Relaxed point defects in YHfN2 (R-3m)

Each is one defect in a periodic cell, named by the atoms that it adds and removes. Nearby atoms may have rearranged, and its site needn't be the most stable one. Unless it was free, the lattice is the bulk crystal's, which may come from another functional.

One interstitial Li atom (Hf16LiN32Y16), relaxed in r2SCAN with the lattice free:
65
Lattice="-6.6168 -3.8202 -5.4874 0 -7.6404 5.4874 -6.6168 3.8202 5.4874" pbc="T T T"
N -6.615 -5.732 -3.951
N -8.288 -2.854 -4.009
N -4.943 -2.854 -4.009
Li -6.615 -5.732 -2.021
N -6.615 -3.865 -1.541
Y -8.265 -2.868 -0.012
Y -4.965 -2.868 -0.012
Y -6.615 -5.732 0.221
N -6.615 -7.658 1.516
N -9.92 -7.64 1.492
N -3.311 -7.64 1.492
N -11.575 -4.8 1.478
N -8.283 -4.77 1.516
N -4.948 -4.77 1.516
N -1.655 -4.8 1.478
N -9.903 -1.903 1.478
N -6.615 -1.917 1.492
N -3.328 -1.903 1.478
N -8.246 0.966 1.488
N -4.984 0.966 1.488
Hf -11.397 -0.853 2.65
Hf -1.834 -0.853 2.65
Hf -6.615 -9.55 2.737
Hf -9.921 -3.824 2.737
Hf -3.309 -3.824 2.737
Hf -8.237 -0.95 2.724
Hf -4.994 -0.95 2.724
Hf -8.281 -6.694 2.76
Hf -4.949 -6.694 2.76
Hf -6.615 -3.809 2.76
N -11.615 -2.846 3.946
N -1.615 -2.846 3.946
N -8.271 -8.607 3.963
N -4.96 -8.607 3.963
N -9.933 -5.728 3.963
N -6.615 -5.732 3.991
N -3.298 -5.728 3.963
N -8.277 -2.862 3.963
N -4.953 -2.862 3.963
N -9.908 0.007 3.972
N -6.615 -0.002 3.973
N -3.323 0.007 3.972
Y -9.901 -7.629 5.448
Y -3.33 -7.629 5.448
Y -6.615 -1.939 5.448
Y -6.615 -7.647 5.47
Y -11.577 -4.773 5.476
Y -8.273 -4.775 5.47
Y -4.957 -4.775 5.47
Y -1.654 -4.773 5.476
Y -9.927 -1.915 5.476
Y -3.304 -1.915 5.476
Y -8.267 0.955 5.471
Y -4.964 0.955 5.471
N -6.615 -3.849 6.975
Hf -6.615 -0.211 8.137
Hf -9.902 -5.708 8.211
Hf -6.615 -5.732 8.219
Hf -3.329 -5.708 8.211
Hf -8.28 -2.899 8.211
Hf -4.951 -2.899 8.211
N -8.27 -4.777 9.46
N -4.961 -4.777 9.46
N -6.615 -1.93 9.459
Y -6.615 -3.826 10.959
